Relaxed structures: Pbam PbZrO3(001) on Fdd2 Sr3As4(110)

1 cell of PbZrO3(001) on 1 of Sr3As4(110), with [100] along [001]; the film is strained by +1.8% and −1.5% in the plane and +0.3% along its normal. The learned potential PET-MAD placed the film on the substrate, for up to three pairs of terminations. DFT then relaxed up to 6 Å on each side of the interface, with the rest of the substrate held and the rest of the film rigid, and the same atoms of each slab alone.

The interface (32 As, 72 O, 24 Pb, 24 Sr and 24 Zr atoms), relaxed in r2SCAN+rVV10:
176
Lattice="5.9836 0 0 0 11.6323 0 0 0 60.48" pbc="T T F"
As 0.093 8.869 6.77
Sr 1.339 6.184 7.624
Sr 5.905 0.095 7.747
As 5.949 3.261 8.333
As 4.441 5.221 8.457
As 1.701 9.26 8.557
Sr 4.559 8.394 9.466
Sr 2.992 2.768 9.639
As 4.307 0.033 10.317
As 0.033 1.852 10.467
As 1.556 7.593 10.48
Sr 5.825 4.958 11.365
Sr 1.34 10.704 11.436
As 5.874 7.98 12.276
As 2.882 4.154 12.417
Sr 4.337 1.411 13.27
Sr 2.841 7.187 13.319
As 1.387 0.531 14.24
As 4.502 4.54 14.25
As 3.006 10.291 14.196
Sr 1.504 3.69 15.206
Sr 0.008 9.506 15.206
As 4.502 2.841 16.162
As 1.387 6.849 16.171
As 3.006 8.722 16.216
Sr 2.841 0.194 17.092
Sr 4.337 5.969 17.141
As 2.882 3.227 17.995
As 5.874 11.033 18.135
Sr 5.833 2.433 19.037
Sr 1.345 8.29 18.988
As 0.014 5.538 19.914
As 4.378 7.41 19.959
As 1.51 11.419 19.968
Sr 3 4.753 20.924
Sr 4.495 10.569 20.924
As 4.378 2.096 21.889
As 0.014 3.969 21.934
As 1.51 9.72 21.88
Sr 5.833 7.073 22.811
Sr 1.345 1.216 22.86
As 2.882 6.306 23.682
As 5.874 10.106 23.713
Sr 4.279 3.505 24.682
Sr 2.826 9.305 24.801
As 4.447 6.761 25.566
As 3.035 0.693 25.818
As 1.338 2.492 25.892
Sr 1.411 5.782 26.304
Sr 0.054 11.41 26.653
As 4.606 5.099 27.373
As 1.383 8.881 27.811
As 3.044 10.792 27.811
Sr 3.866 2.341 28.7
Sr 4.224 8.033 28.726
As 2.647 5.095 28.787
O 5.442 1.083 30.193
O 2.584 1.342 30.555
O 5.522 6.907 30.609
O 5.168 9.676 30.727
Zr 1.033 8.434 30.784
Zr 3.956 11.371 30.844
O 5.297 3.821 30.891
Zr 4.12 5.453 30.936
O 2.69 7.272 30.931
Zr 0.906 2.443 30.988
O 2.338 10.035 31.136
O 2.304 4 31.482
Pb 3.966 8.459 32.536
O 0.784 8.425 32.836
O 4.131 11.596 32.821
O 0.631 2.127 32.888
Pb 1.323 5.449 32.86
O 3.771 5.801 32.93
Pb 3.938 2.635 32.977
Pb 0.988 11 33.015
O 2.263 4.125 34.633
O 2.462 9.844 34.647
O 5.242 3.9 34.7
O 5.564 9.991 34.825
Zr 0.94 2.555 34.946
Zr 0.871 8.367 34.942
Zr 3.904 11.277 34.928
O 2.464 1.174 35.004
Zr 4.013 5.516 34.969
O 5.42 6.94 35.223
O 5.394 1.125 35.309
O 2.408 6.94 35.308
Pb 4.218 2.56 36.991
O 0.749 2.925 36.992
O 3.743 5.136 36.992
Pb 1.226 5.505 36.99
Pb 3.588 8.369 36.992
O 1.071 8.748 36.992
O 4.061 10.949 36.992
Pb 0.596 11.326 36.993
O 5.394 1.126 38.676
O 2.405 6.937 38.675
O 2.399 1.117 38.87
O 5.396 6.942 38.873
Zr 0.966 2.567 39.042
Zr 3.958 5.497 39.042
Zr 0.855 8.383 39.042
Zr 3.845 11.312 39.041
O 5.229 3.911 39.291
O 2.237 4.151 39.292
O 2.578 9.724 39.293
O 5.57 9.971 39.293
O 4.201 0.003 41.099
O 0.61 2.245 41.098
Pb 4.177 2.637 41.098
Pb 1.189 5.426 41.099
O 3.603 5.817 41.1
O 1.209 8.06 41.099
Pb 3.628 8.456 41.099
Pb 0.636 11.241 41.097
O 5.225 3.907 42.908
O 2.233 4.155 42.91
O 2.58 9.722 42.907
O 5.57 9.972 42.904
Zr 0.965 2.565 43.156
Zr 3.958 5.497 43.155
Zr 0.855 8.383 43.156
Zr 3.847 11.313 43.156
O 2.4 1.118 43.325
O 5.399 6.941 43.329
O 5.394 1.125 43.524
O 2.408 6.94 43.523
Pb 4.218 2.56 45.205
O 0.749 2.925 45.206
O 3.743 5.136 45.206
Pb 1.226 5.505 45.205
Pb 3.588 8.369 45.206
O 1.071 8.748 45.206
O 4.061 10.949 45.206
Pb 0.596 11.326 45.207
O 5.394 1.126 46.891
O 2.405 6.937 46.89
O 2.399 1.117 47.084
O 5.396 6.942 47.087
Zr 0.966 2.567 47.257
Zr 3.958 5.497 47.256
Zr 0.855 8.383 47.256
Zr 3.845 11.312 47.256
O 5.229 3.911 47.505
O 2.237 4.151 47.507
O 2.578 9.724 47.507
O 5.57 9.971 47.507
O 0.598 2.133 49.284
Pb 4.164 2.641 49.295
Pb 1.177 5.428 49.296
O 3.59 5.929 49.285
Pb 3.65 8.486 49.294
Pb 0.658 11.213 49.291
O 1.204 8.179 49.367
O 4.193 11.513 49.366
O 2.383 3.956 50.784
O 5.375 4.106 50.782
Zr 0.961 2.605 51.291
Zr 3.954 5.457 51.292
O 2.814 9.521 51.299
O 5.806 10.173 51.297
Zr 0.823 8.283 51.434
Zr 3.814 11.413 51.433
O 2.15 0.937 51.566
O 5.146 7.124 51.57
O 5.117 1.441 51.803
O 2.126 6.62 51.8
O 0.713 3.373 53.224
O 3.701 4.692 53.225
Pb 3.486 8.668 53.356
O 1.147 8.857 53.392
O 4.14 10.839 53.391
Pb 0.492 11.029 53.353
Pb 4.614 2.685 53.71
Pb 1.621 5.381 53.711

The strained slab of Pbam PbZrO3(001) alone (72 O, 24 Pb and 24 Zr atoms), relaxed in r2SCAN+rVV10:
120
Lattice="5.9836 0 0 0 11.6323 0 0 0 38.4" pbc="T T F"
O 5.404 1.107 7.613
O 2.409 6.922 7.617
O 2.413 1.111 7.741
O 5.404 6.926 7.741
Zr 0.909 2.443 8.021
Zr 3.904 5.591 8.021
Zr 0.922 8.264 8.023
Zr 3.912 11.406 8.022
O 2.339 4.038 8.201
O 5.332 3.995 8.198
O 2.487 9.809 8.195
O 5.476 9.855 8.201
Pb 4.048 2.75 9.824
Pb 1.062 5.288 9.821
Pb 3.764 8.566 9.828
Pb 0.765 11.104 9.834
O 4.086 0 9.954
O 0.738 2.217 9.954
O 3.733 5.815 9.953
O 1.093 8.035 9.954
O 5.262 3.921 11.71
O 2.271 4.113 11.709
O 2.552 9.736 11.708
O 5.544 9.93 11.707
Zr 0.966 2.545 12.026
Zr 3.96 5.491 12.026
Zr 0.864 8.361 12.028
Zr 3.853 11.308 12.029
O 2.406 1.106 12.247
O 5.404 6.926 12.249
O 5.399 1.111 12.38
O 2.412 6.925 12.379
Pb 4.223 2.545 14.061
O 0.754 2.911 14.062
O 3.748 5.122 14.062
Pb 1.231 5.49 14.06
Pb 3.593 8.355 14.062
O 1.076 8.733 14.062
O 4.066 10.934 14.062
Pb 0.601 11.312 14.063
O 5.399 1.111 15.746
O 2.41 6.923 15.745
O 2.404 1.102 15.94
O 5.401 6.928 15.943
Zr 0.971 2.552 16.113
Zr 3.963 5.482 16.112
Zr 0.86 8.368 16.112
Zr 3.85 11.298 16.111
O 5.234 3.897 16.361
O 2.242 4.137 16.363
O 2.583 9.71 16.363
O 5.575 9.957 16.363
O 0.615 2.231 18.169
Pb 4.182 2.622 18.168
Pb 1.194 5.412 18.169
O 3.608 5.802 18.17
O 1.214 8.046 18.17
Pb 3.633 8.441 18.17
Pb 0.641 11.227 18.167
O 4.206 11.621 18.169
O 5.23 3.892 19.978
O 2.238 4.141 19.98
O 2.585 9.708 19.977
O 5.575 9.957 19.974
Zr 0.97 2.551 20.226
Zr 3.963 5.483 20.226
Zr 0.859 8.369 20.227
Zr 3.852 11.298 20.226
O 2.405 1.103 20.395
O 5.404 6.926 20.399
O 5.399 1.111 20.594
O 2.412 6.925 20.593
Pb 4.223 2.545 22.276
O 0.754 2.911 22.276
O 3.748 5.122 22.276
Pb 1.231 5.49 22.275
Pb 3.593 8.355 22.276
O 1.076 8.733 22.276
O 4.066 10.934 22.276
Pb 0.601 11.312 22.277
O 5.399 1.111 23.961
O 2.41 6.923 23.96
O 2.404 1.102 24.154
O 5.401 6.928 24.157
Zr 0.971 2.552 24.327
Zr 3.963 5.482 24.327
Zr 0.86 8.368 24.327
Zr 3.85 11.298 24.326
O 5.234 3.897 24.575
O 2.242 4.137 24.577
O 2.583 9.71 24.578
O 5.575 9.957 24.578
O 0.603 2.118 26.354
Pb 4.169 2.626 26.365
Pb 1.182 5.413 26.366
O 3.595 5.915 26.355
O 1.209 8.165 26.437
Pb 3.655 8.472 26.364
Pb 0.663 11.198 26.361
O 4.198 11.498 26.436
O 2.388 3.942 27.854
O 5.38 4.091 27.853
Zr 0.966 2.591 28.361
Zr 3.959 5.443 28.362
O 2.819 9.506 28.369
O 5.811 10.159 28.368
Zr 0.828 8.269 28.505
Zr 3.819 11.399 28.504
O 2.155 0.923 28.636
O 5.151 7.109 28.64
O 5.122 1.427 28.873
O 2.131 6.606 28.87
O 0.718 3.358 30.294
O 3.706 4.678 30.295
Pb 3.491 8.654 30.426
Pb 0.497 11.015 30.423
O 1.152 8.842 30.463
O 4.145 10.824 30.462
Pb 4.619 2.671 30.78
Pb 1.626 5.367 30.781

The interface (32 As, 72 O, 24 Pb, 24 Sr and 24 Zr atoms), relaxed in r2SCAN+rVV10:
176
Lattice="5.9836 0 0 0 11.6323 0 0 0 60.48" pbc="T T F"
As 0.093 8.869 6.864
Sr 1.339 6.184 7.717
Sr 5.905 0.095 7.84
As 5.949 3.261 8.426
As 4.441 5.221 8.55
As 1.701 9.26 8.65
Sr 4.559 8.394 9.559
Sr 2.992 2.768 9.732
As 4.307 0.033 10.411
As 0.033 1.852 10.56
As 1.556 7.593 10.573
Sr 5.825 4.958 11.458
Sr 1.34 10.704 11.529
As 5.874 7.98 12.37
As 2.882 4.154 12.51
Sr 4.337 1.411 13.363
Sr 2.841 7.187 13.412
As 1.387 0.531 14.334
As 4.502 4.54 14.343
As 3.006 10.291 14.289
Sr 1.504 3.69 15.299
Sr 0.008 9.506 15.299
As 4.502 2.841 16.255
As 1.387 6.849 16.264
As 3.006 8.722 16.309
Sr 2.841 0.194 17.186
Sr 4.337 5.969 17.235
As 2.882 3.227 18.088
As 5.874 11.033 18.228
Sr 5.833 2.433 19.13
Sr 1.345 8.29 19.081
As 0.014 5.538 20.007
As 4.378 7.41 20.052
As 1.51 11.419 20.061
Sr 3 4.753 21.017
Sr 4.495 10.569 21.017
As 4.378 2.096 21.982
As 0.014 3.969 22.027
As 1.51 9.72 21.973
Sr 5.833 7.073 22.904
Sr 1.345 1.216 22.953
As 2.882 6.307 23.769
As 5.874 10.106 23.806
Sr 4.274 3.5 24.778
Sr 2.825 9.307 24.896
As 4.448 6.769 25.653
As 3.027 0.692 25.929
As 1.326 2.488 25.995
Sr 1.412 5.783 26.386
Sr 0.048 11.397 26.739
As 4.619 5.109 27.455
As 1.376 8.87 27.918
As 3.042 10.781 27.912
Sr 3.9 2.356 28.822
Sr 4.222 8.024 28.82
As 2.659 5.112 28.862
O 5.429 1.053 30.346
O 2.567 1.346 30.606
O 5.475 6.925 30.726
O 5.358 3.829 30.862
Zr 1.04 8.422 30.885
O 5.136 9.681 30.878
Zr 4.131 5.41 31.02
Zr 3.894 11.356 30.962
Zr 0.881 2.412 31.075
O 2.634 7.215 31.068
O 2.274 10.037 31.226
O 2.346 3.988 31.567
Pb 4.05 8.395 32.656
Pb 1.328 5.481 32.922
O 0.727 8.381 32.946
O 4.01 11.597 32.938
O 0.828 2.095 32.998
O 3.83 5.761 33.024
Pb 3.661 2.643 33.126
Pb 0.863 10.991 33.092
O 2.319 4.056 34.638
O 2.29 9.946 34.849
O 5.386 9.877 34.809
O 5.298 3.95 34.892
Zr 0.896 8.374 35.041
Zr 3.881 11.259 35.036
Zr 0.82 2.564 35.061
Zr 3.951 5.49 35.07
O 2.588 1.286 35.211
O 2.261 6.855 35.279
O 5.519 1.016 35.371
O 5.28 6.995 35.354
Pb 3.6 2.498 37.1
O 1.182 2.892 37.102
O 3.575 5.135 37.101
Pb 1.157 5.526 37.1
Pb 4.153 8.315 37.102
O 0.583 8.706 37.103
O 4.174 10.95 37.102
Pb 0.609 11.345 37.102
O 5.545 0.98 38.91
O 2.551 1.229 38.907
O 2.206 6.796 38.91
O 5.197 7.044 38.912
Zr 0.828 2.57 39.159
Zr 3.929 5.455 39.159
Zr 0.939 8.387 39.158
Zr 3.819 11.273 39.159
O 5.364 4.007 39.328
O 2.379 9.83 39.332
O 2.374 4.015 39.527
O 5.372 9.829 39.526
O 4.035 0.005 41.209
O 1.042 2.206 41.209
Pb 3.56 2.584 41.21
Pb 1.199 5.449 41.208
O 3.714 5.815 41.209
O 0.724 8.025 41.209
Pb 4.191 8.394 41.208
Pb 0.569 11.259 41.209
O 2.375 4.015 42.894
O 5.369 9.827 42.892
O 5.363 4.006 43.087
O 2.377 9.832 43.09
Zr 0.826 2.569 43.259
Zr 3.93 5.456 43.26
Zr 0.939 8.386 43.259
Zr 3.819 11.272 43.259
O 5.542 0.981 43.51
O 2.551 1.228 43.51
O 2.21 6.801 43.508
O 5.202 7.04 43.51
Pb 3.6 2.498 45.314
O 1.182 2.892 45.316
O 3.575 5.135 45.316
Pb 1.157 5.526 45.315
Pb 4.153 8.315 45.316
O 0.583 8.706 45.317
O 4.174 10.95 45.317
Pb 0.609 11.345 45.317
O 5.545 0.98 47.124
O 2.551 1.229 47.121
O 2.206 6.796 47.125
O 5.197 7.044 47.127
Zr 0.828 2.57 47.374
Zr 3.929 5.455 47.373
Zr 0.939 8.387 47.373
Zr 3.819 11.273 47.374
O 5.364 4.007 47.542
O 2.379 9.83 47.546
O 2.374 4.015 47.741
O 5.372 9.829 47.74
O 4.021 0.014 49.426
O 1.027 2.194 49.426
Pb 3.547 2.586 49.414
Pb 1.205 5.449 49.403
O 3.733 5.824 49.427
O 0.745 8.016 49.426
Pb 4.196 8.402 49.402
Pb 0.556 11.261 49.413
O 2.365 4.019 50.96
O 5.36 9.82 50.958
O 5.356 3.996 51.402
O 2.374 9.835 51.399
Zr 0.848 2.567 51.489
Zr 3.904 5.457 51.489
Zr 0.914 8.386 51.488
Zr 3.841 11.274 51.489
O 5.703 0.858 51.776
O 2.71 1.346 51.775
O 2.067 6.698 51.781
O 5.062 7.14 51.785
O 1.294 3.084 53.456
O 3.456 4.931 53.455
O 0.469 8.917 53.455
O 4.281 10.755 53.457
Pb 3.476 2.634 53.608
Pb 1.275 5.387 53.597
Pb 4.271 8.452 53.598
Pb 0.478 11.211 53.618

The strained slab of Pbam PbZrO3(001) alone (72 O, 24 Pb and 24 Zr atoms), relaxed in r2SCAN+rVV10:
120
Lattice="5.9836 0 0 0 11.6323 0 0 0 36" pbc="T T F"
O 2.399 1.111 6.504
O 5.39 1.071 6.503
O 5.547 4.079 6.794
O 2.356 6.817 6.766
O 5.348 6.997 6.766
O 2.555 9.734 6.795
Zr 0.865 2.374 6.887
Zr 3.961 5.386 6.906
Zr 0.969 8.428 6.906
Zr 3.857 11.44 6.888
O 2.428 3.974 7.035
O 5.418 9.838 7.034
Pb 0.999 5.418 8.311
Pb 3.992 8.397 8.313
O 0.955 2.237 8.85
O 3.975 5.574 8.838
O 0.982 8.239 8.838
O 3.946 11.576 8.85
Pb 3.594 2.654 9.069
Pb 0.603 11.163 9.073
O 2.323 4.034 10.555
O 5.314 9.779 10.555
O 5.207 3.856 10.838
O 2.214 9.959 10.837
Zr 0.809 2.618 10.933
Zr 3.881 5.487 10.925
Zr 0.89 8.327 10.925
Zr 3.8 11.197 10.933
O 5.636 0.889 11.078
O 2.643 1.292 11.079
O 2.301 6.874 11.226
O 5.294 6.94 11.228
Pb 3.603 2.485 12.97
O 1.185 2.879 12.972
O 3.578 5.122 12.972
Pb 1.161 5.513 12.971
Pb 4.156 8.302 12.973
O 0.586 8.693 12.973
O 4.177 10.936 12.973
Pb 0.612 11.332 12.973
O 5.548 0.966 14.781
O 2.554 1.215 14.778
O 2.209 6.783 14.781
O 5.2 7.031 14.783
Zr 0.831 2.556 15.03
Zr 3.932 5.441 15.029
Zr 0.942 8.373 15.029
Zr 3.822 11.259 15.03
O 5.367 3.994 15.198
O 2.382 9.816 15.203
O 2.377 4.001 15.397
O 5.375 9.816 15.396
O 1.045 2.192 17.08
Pb 3.563 2.57 17.081
Pb 1.202 5.436 17.079
O 3.717 5.801 17.08
O 0.727 8.012 17.079
Pb 4.194 8.381 17.078
Pb 0.572 11.245 17.079
O 4.038 11.623 17.08
O 2.378 4.002 18.764
O 5.372 9.813 18.763
O 5.366 3.992 18.957
O 2.38 9.818 18.96
Zr 0.829 2.556 19.129
Zr 3.933 5.442 19.13
Zr 0.942 8.373 19.13
Zr 3.822 11.259 19.13
O 5.545 0.967 19.381
O 2.554 1.215 19.381
O 2.213 6.787 19.378
O 5.205 7.027 19.38
Pb 3.603 2.485 21.185
O 1.185 2.879 21.187
O 3.578 5.122 21.186
Pb 1.161 5.513 21.186
Pb 4.156 8.302 21.187
O 0.586 8.693 21.188
O 4.177 10.936 21.187
Pb 0.612 11.332 21.187
O 5.548 0.966 22.995
O 2.554 1.215 22.992
O 2.209 6.783 22.995
O 5.2 7.031 22.997
Zr 0.831 2.556 23.244
Zr 3.932 5.441 23.243
Zr 0.942 8.373 23.243
Zr 3.822 11.259 23.244
O 5.367 3.994 23.413
O 2.382 9.816 23.417
O 2.377 4.001 23.612
O 5.375 9.816 23.611
O 4.024 0 25.297
O 1.03 2.18 25.297
Pb 3.55 2.573 25.285
Pb 1.208 5.435 25.273
O 3.736 5.81 25.297
O 0.748 8.002 25.296
Pb 4.199 8.389 25.272
Pb 0.559 11.247 25.283
O 2.368 4.006 26.83
O 5.363 9.806 26.829
O 5.359 3.983 27.272
O 2.377 9.821 27.269
Zr 0.851 2.554 27.359
Zr 3.907 5.444 27.36
Zr 0.917 8.372 27.359
Zr 3.845 11.261 27.359
O 5.706 0.844 27.646
O 2.713 1.333 27.645
O 2.071 6.684 27.651
O 5.065 7.126 27.655
O 1.296 3.071 29.327
O 3.459 4.917 29.325
O 0.472 8.903 29.326
O 4.284 10.741 29.328
Pb 3.479 2.62 29.479
Pb 1.278 5.373 29.468
Pb 4.274 8.438 29.469
Pb 0.481 11.198 29.488

The interface (32 As, 72 O, 24 Pb, 24 Sr and 24 Zr atoms), relaxed in r2SCAN+rVV10:
176
Lattice="5.9836 0 0 0 11.6323 0 0 0 60.48" pbc="T T F"
As 0.093 8.869 6.697
Sr 1.339 6.184 7.551
Sr 5.905 0.095 7.673
As 5.949 3.261 8.26
As 4.441 5.221 8.383
As 1.701 9.26 8.483
Sr 4.559 8.394 9.393
Sr 2.992 2.768 9.565
As 4.307 0.033 10.244
As 0.033 1.852 10.394
As 1.556 7.593 10.406
Sr 5.825 4.958 11.291
Sr 1.34 10.704 11.363
As 5.874 7.98 12.203
As 2.882 4.154 12.343
Sr 4.337 1.411 13.196
Sr 2.841 7.187 13.245
As 3.006 10.291 14.122
As 1.387 0.531 14.167
As 4.502 4.54 14.176
Sr 1.504 3.69 15.132
Sr 0.008 9.506 15.132
As 4.502 2.841 16.088
As 1.387 6.849 16.098
As 3.006 8.722 16.142
Sr 2.841 0.194 17.019
Sr 4.337 5.969 17.068
As 2.882 3.227 17.921
As 5.874 11.033 18.062
Sr 1.345 8.29 18.915
Sr 5.833 2.433 18.964
As 0.014 5.538 19.841
As 4.378 7.41 19.885
As 1.51 11.419 19.895
Sr 3 4.753 20.85
Sr 4.495 10.569 20.85
As 4.378 2.096 21.816
As 1.51 9.72 21.806
As 0.014 3.969 21.86
Sr 5.833 7.073 22.737
Sr 1.345 1.216 22.786
As 5.874 10.106 23.639
As 2.875 6.28 23.659
Sr 4.335 3.547 24.626
Sr 2.838 9.279 24.692
As 4.489 6.687 25.517
As 3.034 0.745 25.603
As 1.348 2.551 25.848
Sr 1.488 5.797 26.38
Sr 0.029 11.459 26.466
As 4.63 5.091 27.445
As 1.407 8.957 27.596
As 2.978 10.897 27.659
Sr 3.333 2.42 28.47
Sr 4.286 8.086 28.55
As 2.747 5.36 29.012
O 3.895 2.038 30.917
Pb 1.153 8.148 30.933
Pb 3.945 11.327 30.95
O 4.754 8.018 30.962
O 1.715 11.571 31.065
O 0.895 5.908 31.158
Pb 4.512 5.529 31.26
Pb 1.531 2.414 31.355
O 2.821 3.986 32.731
O 5.905 3.781 32.881
O 0.21 9.434 32.903
O 3.202 10.092 32.899
O 5.532 0.776 32.994
Zr 4.355 2.481 33.015
Zr 4.329 8.366 33.005
Zr 1.236 11.188 32.986
Zr 1.396 5.433 33.056
O 2.77 7.006 33.113
O 2.477 1.333 33.281
O 5.719 6.786 33.556
O 4.153 2.757 35.07
O 1.193 5.072 35.127
Pb 1.024 8.32 35.062
O 4.472 8.726 35.107
O 1.516 10.923 35.085
Pb 3.984 11.164 35.093
Pb 1.622 2.487 35.2
Pb 4.66 5.444 35.181
O 2.825 1.052 36.789
O 5.819 6.863 36.788
O 5.813 1.042 36.983
O 2.827 6.868 36.986
Zr 4.38 2.492 37.156
Zr 1.389 5.422 37.155
Zr 4.27 8.308 37.155
Zr 1.276 11.238 37.154
O 2.66 3.837 37.404
O 5.652 4.077 37.405
O 0.009 9.649 37.406
O 3.001 9.897 37.406
O 4.025 2.171 39.212
Pb 1.608 2.562 39.211
Pb 4.603 5.351 39.212
O 1.034 5.742 39.213
O 4.624 7.986 39.213
Pb 1.059 8.381 39.213
Pb 4.051 11.167 39.21
O 1.632 11.561 39.212
O 2.656 3.832 41.021
O 5.648 4.081 41.023
O 0.011 9.648 41.02
O 3.001 9.897 41.017
Zr 4.38 2.491 41.269
Zr 1.389 5.423 41.268
Zr 4.269 8.309 41.269
Zr 1.278 11.238 41.269
O 5.815 1.043 41.438
O 2.83 6.866 41.442
O 2.825 1.051 41.637
O 5.822 6.865 41.636
Pb 1.649 2.485 43.319
O 4.164 2.851 43.319
O 1.174 5.062 43.319
Pb 4.641 5.43 43.318
Pb 1.019 8.295 43.319
O 4.486 8.673 43.319
O 1.492 10.874 43.319
Pb 4.011 11.252 43.32
O 2.825 1.052 45.004
O 5.819 6.863 45.003
O 5.813 1.042 45.197
O 2.827 6.868 45.2
Zr 4.38 2.492 45.37
Zr 1.389 5.422 45.37
Zr 4.27 8.308 45.37
Zr 1.276 11.238 45.369
O 2.66 3.837 45.618
O 5.652 4.077 45.62
O 0.009 9.649 45.62
O 3.001 9.897 45.62
O 4.025 2.171 47.426
Pb 1.608 2.562 47.425
Pb 4.603 5.351 47.427
O 1.034 5.742 47.427
O 4.624 7.986 47.427
Pb 1.059 8.381 47.427
Pb 4.051 11.167 47.425
O 1.632 11.561 47.426
O 2.656 3.832 49.235
O 5.648 4.081 49.237
O 0.011 9.648 49.235
O 3.001 9.897 49.232
Zr 4.371 2.501 49.476
Zr 1.382 5.415 49.476
Zr 4.278 8.323 49.474
Zr 1.286 11.23 49.476
O 5.82 1.049 49.6
O 2.839 6.859 49.604
O 2.826 1.052 49.946
O 5.823 6.863 49.944
O 4.347 2.792 51.552
O 1.352 5.115 51.551
O 4.303 8.595 51.553
O 1.307 10.939 51.552
Pb 1.561 2.356 51.678
Pb 4.549 5.572 51.661
Pb 1.104 8.175 51.706
Pb 4.105 11.384 51.708
O 2.821 1.053 53.216
O 5.816 6.856 53.214
O 5.806 1.037 53.517
Zr 4.424 2.619 53.494
Zr 1.428 5.299 53.491
O 2.818 6.869 53.526
Zr 4.219 8.421 53.493
Zr 1.23 11.122 53.49
O 2.786 3.854 53.791
O 5.783 4.053 53.804
O 5.87 9.658 53.78
O 2.877 9.882 53.781

The strained slab of Pbam PbZrO3(001) alone (72 O, 24 Pb and 24 Zr atoms), relaxed in r2SCAN+rVV10:
120
Lattice="5.9836 0 0 0 11.6323 0 0 0 36" pbc="T T F"
Pb 1.74 2.41 6.598
Pb 4.734 5.497 6.596
Pb 0.972 8.232 6.589
Pb 3.969 11.314 6.595
O 1.775 0.115 6.723
O 3.933 1.974 6.723
O 0.943 5.94 6.725
O 4.764 7.791 6.724
O 2.523 3.716 8.409
O 5.516 4.193 8.408
O 0.203 9.524 8.41
O 3.193 10.015 8.412
O 5.842 1.041 8.749
Zr 4.378 2.491 8.683
Zr 1.388 5.42 8.684
Zr 4.323 8.307 8.684
Zr 1.331 11.234 8.683
O 2.855 6.864 8.756
O 2.85 1.049 9.187
O 5.844 6.86 9.188
O 4.195 2.861 10.744
O 1.205 5.048 10.745
O 4.509 8.681 10.745
O 1.514 10.861 10.745
Pb 1.689 2.481 10.77
Pb 4.679 5.431 10.77
Pb 1.031 8.295 10.768
Pb 4.022 11.247 10.769
O 2.852 1.049 12.433
O 5.846 6.861 12.431
O 5.84 1.04 12.626
O 2.854 6.866 12.629
Zr 4.407 2.49 12.799
Zr 1.416 5.42 12.798
Zr 4.296 8.306 12.798
Zr 1.303 11.236 12.798
O 2.687 3.835 13.047
O 5.679 4.074 13.049
O 0.035 9.647 13.049
O 3.028 9.895 13.049
O 4.052 2.169 14.855
Pb 1.635 2.56 14.854
Pb 4.63 5.349 14.855
O 1.06 5.74 14.856
O 4.651 7.984 14.856
Pb 1.086 8.379 14.856
Pb 4.077 11.165 14.853
O 1.659 11.559 14.855
O 2.683 3.83 16.664
O 5.674 4.079 16.666
O 0.038 9.646 16.663
O 3.028 9.895 16.66
Zr 4.406 2.489 16.912
Zr 1.416 5.421 16.912
Zr 4.296 8.307 16.913
Zr 1.305 11.236 16.913
O 5.841 1.041 17.081
O 2.856 6.864 17.085
O 2.851 1.049 17.28
O 5.849 6.863 17.279
Pb 1.676 2.483 18.962
O 4.191 2.849 18.962
O 1.201 5.059 18.962
Pb 4.668 5.428 18.961
Pb 1.046 8.293 18.962
O 4.512 8.671 18.963
O 1.519 10.872 18.962
Pb 4.037 11.25 18.964
O 2.852 1.049 20.647
O 5.846 6.861 20.646
O 5.84 1.04 20.84
O 2.854 6.866 20.843
Zr 4.407 2.49 21.013
Zr 1.416 5.42 21.013
Zr 4.296 8.306 21.013
Zr 1.303 11.236 21.012
O 2.687 3.835 21.261
O 5.679 4.074 21.263
O 0.035 9.647 21.264
O 3.028 9.895 21.264
O 4.052 2.169 23.069
Pb 1.635 2.56 23.068
Pb 4.63 5.349 23.07
O 1.06 5.74 23.07
O 4.651 7.984 23.07
Pb 1.086 8.379 23.07
Pb 4.077 11.165 23.068
O 1.659 11.559 23.07
O 2.683 3.83 24.878
O 5.674 4.079 24.88
O 0.038 9.646 24.878
O 3.028 9.895 24.875
Zr 4.398 2.498 25.119
Zr 1.409 5.413 25.119
Zr 4.304 8.321 25.117
Zr 1.313 11.228 25.119
O 5.847 1.046 25.243
O 2.865 6.857 25.247
O 2.852 1.049 25.589
O 5.849 6.861 25.587
O 4.374 2.79 27.195
O 1.379 5.113 27.194
O 4.33 8.593 27.196
O 1.334 10.937 27.195
Pb 1.587 2.353 27.321
Pb 4.575 5.57 27.305
Pb 1.131 8.173 27.349
Pb 4.132 11.382 27.352
O 2.848 1.051 28.859
O 5.842 6.854 28.857
Zr 4.451 2.617 29.137
Zr 1.455 5.297 29.135
Zr 4.246 8.419 29.137
Zr 1.256 11.12 29.133
O 5.833 1.035 29.16
O 2.845 6.867 29.17
O 2.813 3.852 29.434
O 5.81 4.051 29.447
O 5.897 9.656 29.423
O 2.903 9.88 29.424
